Relaxed structures from a DFT study of tmm adsorbed on Si-terminated tetragonal WSi2(112)

They can include metastable forms and reference structures, such as a clean host or a free molecule. Learned potentials proposed many of the starting structures, and made any amorphous part.

A slab (C4H6Si60W24), relaxed in rev-vdW-DF2 with the first 48 atoms held:
94
Lattice="12.8777 0 0 -3.2607 9.6582 0 0 0 25" pbc="T T F"
Si 3.079 3.092 6
Si 9.518 3.092 6
Si -0.154 6.311 6
Si 6.285 6.311 6
Si 3.051 9.531 6
Si 9.49 9.531 6
Si 5.51 2.3 6.67
Si 11.949 2.3 6.67
Si 2.276 5.519 6.67
Si 8.715 5.519 6.67
Si -0.957 8.739 6.67
Si 5.482 8.739 6.67
W 1.479 1.485 7.322
W 7.918 1.485 7.322
W 4.685 4.705 7.322
W 11.124 4.705 7.322
W 1.451 7.924 7.322
W 7.89 7.924 7.322
Si 3.887 0.671 7.973
Si 10.326 0.671 7.973
Si 0.654 3.89 7.973
Si 7.093 3.89 7.973
Si 3.86 7.109 7.973
Si 10.299 7.109 7.973
Si 3.085 3.098 8.643
Si 9.524 3.098 8.643
Si -0.148 6.317 8.643
Si 6.29 6.317 8.643
Si 3.057 9.537 8.643
Si 9.496 9.537 8.643
W 5.493 2.283 9.294
W 11.932 2.283 9.294
W 2.26 5.503 9.294
W 8.699 5.503 9.294
W -0.973 8.722 9.294
W 5.465 8.722 9.294
Si 1.462 1.468 9.946
Si 7.901 1.468 9.946
Si 4.668 4.688 9.946
Si 11.107 4.688 9.946
Si 1.435 7.907 9.946
Si 7.874 7.907 9.946
Si 3.893 0.676 10.616
Si 10.332 0.676 10.616
Si 0.66 3.896 10.616
Si 7.099 3.896 10.616
Si 3.866 7.115 10.616
Si 10.304 7.115 10.616
W 9.514 3.087 11.239
W 3.082 3.087 11.27
W -0.154 6.311 11.264
W 6.286 6.311 11.284
W 3.048 9.526 11.274
W 9.483 9.534 11.275
Si 5.496 2.313 11.878
Si 11.969 2.278 11.871
Si 2.272 5.494 11.874
Si 8.703 5.523 11.873
Si -0.989 8.746 11.869
Si 5.481 8.738 11.874
Si 1.457 7.92 12.648
Si 7.888 1.436 12.746
Si 11.115 4.693 12.65
Si 4.654 4.68 12.812
Si 7.896 7.889 12.789
Si 1.441 1.456 12.87
W 3.923 0.694 13.181
W 10.359 0.712 13.192
W 0.659 3.925 13.167
W 7.137 3.924 13.194
W 3.88 7.146 13.185
W 10.332 7.112 13.173
Si 9.47 3.031 13.765
Si 3.047 3.083 13.889
Si 6.303 6.257 13.908
Si 3.057 9.49 13.893
Si 9.483 9.499 13.917
Si 2.121 5.744 14.309
Si -0.404 6.042 14.328
Si -0.647 8.513 14.277
Si 5.705 2.22 14.365
Si 5.7 8.647 14.358
Si 11.827 2.59 14.495
Si 9.078 5.35 14.505
C -0.871 5.556 16.329
C 11.419 3.127 16.395
C 11.005 4.538 16.416
C 9.588 4.941 16.404
H 10.64 2.436 16.744
H 8.904 4.153 16.744
H 0.12 5.259 16.694
H -1.181 6.538 16.704
H -0.52 2.964 16.942
H 9.418 5.872 16.962

A slab (C4H6Si60W24), relaxed in rev-vdW-DF2 with the first 48 atoms held:
94
Lattice="12.8777 0 0 -3.2607 9.6582 0 0 0 25" pbc="T T F"
Si 3.079 3.092 6
Si 9.518 3.092 6
Si -0.154 6.311 6
Si 6.285 6.311 6
Si 3.051 9.531 6
Si 9.49 9.531 6
Si 5.51 2.3 6.67
Si 11.949 2.3 6.67
Si 2.276 5.519 6.67
Si 8.715 5.519 6.67
Si -0.957 8.739 6.67
Si 5.482 8.739 6.67
W 1.479 1.485 7.322
W 7.918 1.485 7.322
W 4.685 4.705 7.322
W 11.124 4.705 7.322
W 1.451 7.924 7.322
W 7.89 7.924 7.322
Si 3.887 0.671 7.973
Si 10.326 0.671 7.973
Si 0.654 3.89 7.973
Si 7.093 3.89 7.973
Si 3.86 7.109 7.973
Si 10.299 7.109 7.973
Si 3.085 3.098 8.643
Si 9.524 3.098 8.643
Si -0.148 6.317 8.643
Si 6.29 6.317 8.643
Si 3.057 9.537 8.643
Si 9.496 9.537 8.643
W 5.493 2.283 9.294
W 11.932 2.283 9.294
W 2.26 5.503 9.294
W 8.699 5.503 9.294
W -0.973 8.722 9.294
W 5.465 8.722 9.294
Si 1.462 1.468 9.946
Si 7.901 1.468 9.946
Si 4.668 4.688 9.946
Si 11.107 4.688 9.946
Si 1.435 7.907 9.946
Si 7.874 7.907 9.946
Si 3.893 0.676 10.616
Si 10.332 0.676 10.616
Si 0.66 3.896 10.616
Si 7.099 3.896 10.616
Si 3.866 7.115 10.616
Si 10.304 7.115 10.616
W -0.159 6.307 11.245
W 3.072 3.096 11.272
W 9.519 3.09 11.271
W 6.287 6.308 11.262
W 3.051 9.532 11.259
W 9.494 9.53 11.279
Si 5.513 2.303 11.872
Si 11.949 2.297 11.873
Si 2.284 5.505 11.875
Si 8.7 5.533 11.874
Si -0.967 8.741 11.878
Si 5.484 8.741 11.876
Si 11.093 4.65 12.716
Si 1.424 7.893 12.739
Si 1.487 1.446 12.78
Si 7.891 1.464 12.777
Si 4.646 4.692 12.815
Si 7.866 7.897 12.789
W 3.923 0.685 13.17
W 10.359 0.701 13.179
W 0.686 3.931 13.189
W 7.122 3.924 13.179
W 3.872 7.142 13.164
W 10.339 7.144 13.187
Si -0.254 6.205 13.832
Si 9.519 3.032 13.896
Si 3.041 3.097 13.901
Si 6.269 6.287 13.876
Si 3.041 9.524 13.872
Si 9.517 9.469 13.904
Si -0.68 2.18 14.351
Si 5.488 2.387 14.353
Si 8.954 5.404 14.356
Si 5.53 8.757 14.365
Si 2.114 5.876 14.513
Si -0.555 8.552 14.52
C 1.698 6.293 16.387
C -0.139 8.133 16.395
C 0.26 6.694 16.55
C -0.696 5.741 16.695
H 2.395 7.093 16.679
H 0.662 8.83 16.686
H -0.436 4.683 16.766
H -1.751 6.005 16.782
H 1.925 5.395 16.981
H -1.036 8.361 16.99

A slab (C4H6Si60W24), relaxed in rev-vdW-DF2 with the first 48 atoms held:
94
Lattice="12.8777 0 0 -3.2607 9.6582 0 0 0 25" pbc="T T F"
Si 3.079 3.092 6
Si 9.518 3.092 6
Si -0.154 6.311 6
Si 6.285 6.311 6
Si 3.051 9.531 6
Si 9.49 9.531 6
Si 5.51 2.3 6.67
Si 11.949 2.3 6.67
Si 2.276 5.519 6.67
Si 8.715 5.519 6.67
Si -0.957 8.739 6.67
Si 5.482 8.739 6.67
W 1.479 1.485 7.322
W 7.918 1.485 7.322
W 4.685 4.705 7.322
W 11.124 4.705 7.322
W 1.451 7.924 7.322
W 7.89 7.924 7.322
Si 3.887 0.671 7.973
Si 10.326 0.671 7.973
Si 0.654 3.89 7.973
Si 7.093 3.89 7.973
Si 3.86 7.109 7.973
Si 10.299 7.109 7.973
Si 3.085 3.098 8.643
Si 9.524 3.098 8.643
Si -0.148 6.317 8.643
Si 6.29 6.317 8.643
Si 3.057 9.537 8.643
Si 9.496 9.537 8.643
W 5.493 2.283 9.294
W 11.932 2.283 9.294
W 2.26 5.503 9.294
W 8.699 5.503 9.294
W -0.973 8.722 9.294
W 5.465 8.722 9.294
Si 1.462 1.468 9.946
Si 7.901 1.468 9.946
Si 4.668 4.688 9.946
Si 11.107 4.688 9.946
Si 1.435 7.907 9.946
Si 7.874 7.907 9.946
Si 3.893 0.676 10.616
Si 10.332 0.676 10.616
Si 0.66 3.896 10.616
Si 7.099 3.896 10.616
Si 3.866 7.115 10.616
Si 10.304 7.115 10.616
W 9.487 9.529 11.241
W 3.08 3.094 11.259
W 9.521 3.091 11.281
W -0.162 6.316 11.273
W 6.286 6.31 11.27
W 3.055 9.526 11.262
Si 5.511 2.298 11.877
Si 11.937 2.307 11.878
Si 2.276 5.522 11.874
Si 8.714 5.515 11.874
Si -0.943 8.722 11.876
Si 5.466 8.751 11.876
Si 1.461 1.464 12.72
Si 7.857 7.868 12.723
Si 7.893 1.458 12.794
Si 4.653 4.677 12.769
Si 11.131 4.668 12.789
Si 1.412 7.909 12.826
W 3.899 0.704 13.159
W 10.368 0.702 13.19
W 0.689 3.904 13.167
W 7.123 3.92 13.179
W 3.888 7.14 13.18
W 10.327 7.153 13.191
Si 9.418 9.454 13.777
Si 9.544 3.031 13.909
Si 3.046 3.062 13.916
Si -0.189 6.315 13.905
Si 6.282 6.25 13.892
Si 3.034 9.51 13.876
Si 5.526 2.346 14.362
Si 8.956 5.409 14.354
Si 2.289 5.568 14.351
Si 5.72 8.626 14.361
Si -0.525 2.114 14.534
Si -1.12 9.102 14.526
C -0.083 1.733 16.399
C -1.493 9.548 16.394
C 1.364 1.334 16.549
H 12.111 0.941 16.742
H -2.279 8.86 16.742
C 2.305 2.28 16.783
H 3.354 2.012 16.927
H 2.032 3.326 16.932
H -0.286 2.648 16.978
H -0.572 9.349 16.963

A slab (C4H6Si60W24), relaxed in rev-vdW-DF2 with the first 48 atoms held:
94
Lattice="12.8777 0 0 -3.2607 9.6582 0 0 0 25" pbc="T T F"
Si 3.079 3.092 6
Si 9.518 3.092 6
Si -0.154 6.311 6
Si 6.285 6.311 6
Si 3.051 9.531 6
Si 9.49 9.531 6
Si 5.51 2.3 6.67
Si 11.949 2.3 6.67
Si 2.276 5.519 6.67
Si 8.715 5.519 6.67
Si -0.957 8.739 6.67
Si 5.482 8.739 6.67
W 1.479 1.485 7.322
W 7.918 1.485 7.322
W 4.685 4.705 7.322
W 11.124 4.705 7.322
W 1.451 7.924 7.322
W 7.89 7.924 7.322
Si 3.887 0.671 7.973
Si 10.326 0.671 7.973
Si 0.654 3.89 7.973
Si 7.093 3.89 7.973
Si 3.86 7.109 7.973
Si 10.299 7.109 7.973
Si 3.085 3.098 8.643
Si 9.524 3.098 8.643
Si -0.148 6.317 8.643
Si 6.29 6.317 8.643
Si 3.057 9.537 8.643
Si 9.496 9.537 8.643
W 5.493 2.283 9.294
W 11.932 2.283 9.294
W 2.26 5.503 9.294
W 8.699 5.503 9.294
W -0.973 8.722 9.294
W 5.465 8.722 9.294
Si 1.462 1.468 9.946
Si 7.901 1.468 9.946
Si 4.668 4.688 9.946
Si 11.107 4.688 9.946
Si 1.435 7.907 9.946
Si 7.874 7.907 9.946
Si 3.893 0.676 10.616
Si 10.332 0.676 10.616
Si 0.66 3.896 10.616
Si 7.099 3.896 10.616
Si 3.866 7.115 10.616
Si 10.304 7.115 10.616
W 9.485 9.527 11.245
W 3.079 3.093 11.259
W 9.522 3.091 11.278
W -0.161 6.315 11.272
W 6.286 6.31 11.27
W 3.053 9.527 11.262
Si 5.512 2.301 11.876
Si 11.938 2.301 11.879
Si 2.28 5.522 11.872
Si 8.716 5.516 11.873
Si -0.949 8.724 11.875
Si 5.467 8.752 11.874
Si 1.451 1.454 12.738
Si 7.859 7.868 12.718
Si 7.892 1.459 12.788
Si 4.657 4.683 12.777
Si 11.131 4.665 12.782
Si 1.412 7.912 12.814
W 3.899 0.703 13.164
W 10.365 0.704 13.186
W 0.689 3.903 13.171
W 7.126 3.92 13.179
W 3.888 7.143 13.18
W 10.33 7.151 13.189
Si 9.39 9.425 13.83
Si 9.545 3.03 13.904
Si 3.067 3.084 13.873
Si -0.192 6.316 13.901
Si 6.285 6.251 13.895
Si 3.035 9.508 13.875
Si 5.554 2.321 14.365
Si 8.963 5.4 14.351
Si 2.253 5.606 14.353
Si 5.717 8.624 14.355
Si -0.53 2.111 14.523
Si -1.12 9.097 14.513
C -0.126 1.685 16.399
C -1.543 9.513 16.385
C 0.277 0.246 16.549
H 2.408 0.66 16.677
H 0.673 2.381 16.697
C 8.944 8.945 16.692
H 9.209 7.888 16.758
H 7.887 9.202 16.779
H 11.85 1.908 16.99
H -1.31 8.617 16.982
